Relaxed surfaces of SOBF7 (R3m)

Miller indices refer to the conventional cell with roughly a = 7.1 Å, c = 8.7 Å. A slab's termination, or an adsorbate's site, needn't be the most stable one. Unless it was free, the lattice is the bulk crystal's, which may come from another functional.

A (01-12) slab (3 B, 21 F, 3 O and 3 S atoms), relaxed in r2SCAN+rVV10 with the first 10 atoms held:
30
Lattice="4.9855 0 0 0 6.9667 0 0 0 23.1659" pbc="T T F"
F 4.03 0 10.365
F 1.508 3.483 10.399
F 0.645 1.145 11.537
F 0.645 5.822 11.537
F 3.112 2.336 11.574
B 2.304 3.483 11.556
F 3.112 4.631 11.574
S 4.699 0 11.689
F 1.473 3.483 12.69
O 3.885 0 12.801
F 1.69 0 6.8
F 4.189 3.483 6.802
B 2.504 0 7.913
F 3.327 1.151 7.916
F 3.327 5.816 7.916
F 0.77 2.342 8.016
F 0.77 4.625 8.016
S 4.816 3.483 8.157
F 1.722 0 9.087
O 3.968 3.483 9.242
F 1.417 0 13.918
F 3.735 3.483 14.04
B 2.189 0 15.106
F 2.999 1.156 15.113
F 0.418 2.345 15.136
F 0.418 4.622 15.136
F 2.999 5.811 15.113
S 4.468 3.483 15.323
F 1.353 0 16.203
O 3.743 3.483 16.499

A (10-11) slab (6 B, 42 F, 6 O and 6 S atoms), relaxed in r2SCAN+rVV10 with the first 24 atoms held:
60
Lattice="6.9667 0 0 0 7.1334 0 0 0 28.5483" pbc="T T F"
F 3.483 1.178 11.742
F 0 4.744 11.742
F 0 2.454 11.783
F 3.483 6.02 11.783
F 1.145 0.052 12.608
F 5.822 0.052 12.608
F 2.338 3.619 12.608
F 4.628 3.619 12.608
S 0 0.235 13.534
S 3.483 3.802 13.534
F 3.483 2.5 14.246
F 0 6.067 14.246
O 0 1.374 14.311
O 3.483 4.94 14.311
F 2.336 0.173 15.124
F 4.631 0.173 15.124
F 1.148 3.739 15.124
F 5.819 3.739 15.124
B 3.483 0.182 15.933
B 0 3.749 15.933
F 3.483 1.342 16.725
F 0 4.909 16.725
F 0 2.618 16.766
F 3.483 6.185 16.766
F 3.472 4.023 6.483
F 2.185 2.698 7.591
F 4.768 2.7 7.583
S 3.477 3.456 8.034
F 1.125 6.381 7.997
F 5.832 6.375 7.998
O 3.478 4.724 8.654
O 6.957 1.253 8.798
S 6.96 7.006 8.755
F 3.482 2.528 9.298
F 6.963 6.235 9.998
F 2.335 0.023 10.135
F 4.627 0.023 10.132
F 1.134 3.597 10.125
F 5.83 3.597 10.127
B 6.966 3.585 10.936
B 3.482 0.027 10.959
F 0.549 0.18 16.955
F 4.551 3.815 17.553
F 2.316 4.001 17.911
S 0.522 0.538 18.395
F 6.037 0.778 18.581
S 3.602 4.093 18.657
O 1.442 1.487 18.784
F 0.691 6.322 18.994
F 3.605 2.811 19.395
O 3.803 5.238 19.403
F 6.176 3.355 19.489
F 1.248 3.948 20.334
B 6.849 3.9 20.597
F 6.331 5.113 20.926
F 0.18 0.794 20.964
F 4.956 1.384 21.131
B 6.161 1.355 21.742
F 6.635 2.987 21.725
F 6.206 1.081 23.033

A (12-32) slab (6 B, 42 F, 6 O and 6 S atoms), relaxed in r2SCAN+rVV10 with the first 26 atoms held:
60
Lattice="7.1334 0 0 0.1648 8.5652 0 0 0 25.7831" pbc="T T F"
F 6.067 3.341 10.825
F 1.342 7.616 10.814
F 6.185 7.64 10.848
F 3.619 0.486 10.853
O 1.374 3.379 10.877
F 3.739 4.785 10.871
F 3.739 2.918 12.206
B 3.749 4.322 12.196
F 3.784 7.189 12.185
S 3.802 0.094 12.272
F 4.909 4.783 12.841
F 2.5 0.508 12.851
O 4.94 0.546 12.904
F 0.173 1.952 12.897
F 2.618 4.807 12.874
F 0.217 6.218 12.879
F 0.173 0.085 14.233
B 0.182 1.489 14.223
F 0.217 4.356 14.211
S 0.4 5.825 14.298
F 1.342 1.95 14.867
F 6.185 1.973 14.9
F 3.784 3.385 14.906
F 6.232 6.24 14.878
O 1.538 6.277 14.93
F 3.904 7.684 14.924
F 3.344 6.02 6.869
F 3.71 0.972 7.244
F 3.471 3.271 7.223
B 3.553 2.095 8.024
S 3.696 5.72 8.289
O 4.949 5.183 8.495
F 2.458 5.046 8.74
F 2.354 1.995 8.772
F 7.182 3.379 8.823
F 0.18 7.497 8.844
F 4.631 2.24 8.913
F 3.488 7.065 8.898
F 0.044 1.477 10.102
S 0.234 2.941 10.235
B 0.184 7.127 10.178
F 0.163 5.717 10.266
F 3.598 1.516 16.217
F 3.942 5.813 16.247
S 3.844 2.981 16.327
B 3.935 7.209 16.257
F 2.529 3.455 16.813
F 0.349 0.522 16.936
F 0.205 4.709 16.887
F 2.802 7.689 16.94
F 5.091 7.704 16.88
O 4.945 3.332 17.079
F 0.287 2.824 18.209
B 0.282 4.254 18.241
F 0.389 7.174 18.197
S 0.428 0.07 18.339
F 1.472 4.7 18.795
F 6.231 0.48 18.869
F 6.329 4.716 18.949
O 1.511 0.459 19.104

A (01-15) slab (7 B, 49 F, 7 O and 7 S atoms), relaxed in r2SCAN+rVV10 with the first 27 atoms held:
70
Lattice="6.9667 0 0 3.4833 10.4781 0 0 0 26.8332" pbc="T T F"
F 6.967 4.846 11.083
S 3.483 1.406 11.21
F 1.148 2.938 11.642
F 5.819 2.938 11.642
F 3.483 9.889 11.553
B 6.967 3.704 11.9
F 3.483 7.174 11.888
F 2.338 5.271 12.446
F 4.628 5.271 12.446
O 3.483 1.794 12.533
F 6.967 9.534 12.779
S 3.483 6.095 12.906
F 6.967 4.099 13.249
F 5.819 7.626 13.338
F 8.114 7.626 13.338
F 6.967 1.384 13.584
B 6.967 8.392 13.596
F 4.628 9.959 14.142
F 9.305 9.959 14.142
O 3.483 6.482 14.229
F 3.483 3.744 14.475
S 6.967 0.305 14.602
F 6.967 8.787 14.945
F 2.336 1.836 15.034
F 4.631 1.836 15.034
B 3.483 2.602 15.293
F 6.967 6.072 15.281
F 6.967 3.231 6.629
F 3.483 5.585 7.048
F 1.14 1.449 7.471
F 5.827 1.449 7.471
F 2.337 3.713 7.714
F 4.63 3.713 7.714
S 6.967 2.344 7.832
B 3.483 4.531 7.936
F 6.967 8.128 8.578
O 6.967 2.945 9.07
F 5.815 6.276 9.231
F 8.119 6.276 9.231
F 3.483 4.973 9.251
F 6.967 0.197 9.391
S 6.967 7.107 9.685
F 4.629 8.761 9.894
F 9.304 8.761 9.894
F 3.483 2.481 10.163
B 3.483 9.507 10.225
F 2.342 0.582 10.712
F 4.624 0.582 10.712
O 6.967 7.596 10.969
F 3.483 8.569 15.843
O 6.967 0.746 15.905
F 5.823 4.438 16.396
F 8.11 4.438 16.396
F 3.483 3.011 16.611
S 6.967 5.367 16.611
F 2.34 6.751 16.606
F 4.627 6.751 16.606
B 3.483 7.539 16.83
F 3.483 0.563 17.651
O 6.967 6.154 17.741
F 1.151 1.716 18.086
F 5.815 1.716 18.086
F 3.483 8.091 18.083
F 6.967 3.611 18.636
B 6.967 2.213 18.742
S 3.483 0.889 19.095
O 3.483 2.198 19.528
F 2.358 0.032 19.582
F 4.609 0.032 19.582
F 6.967 1.805 20.062
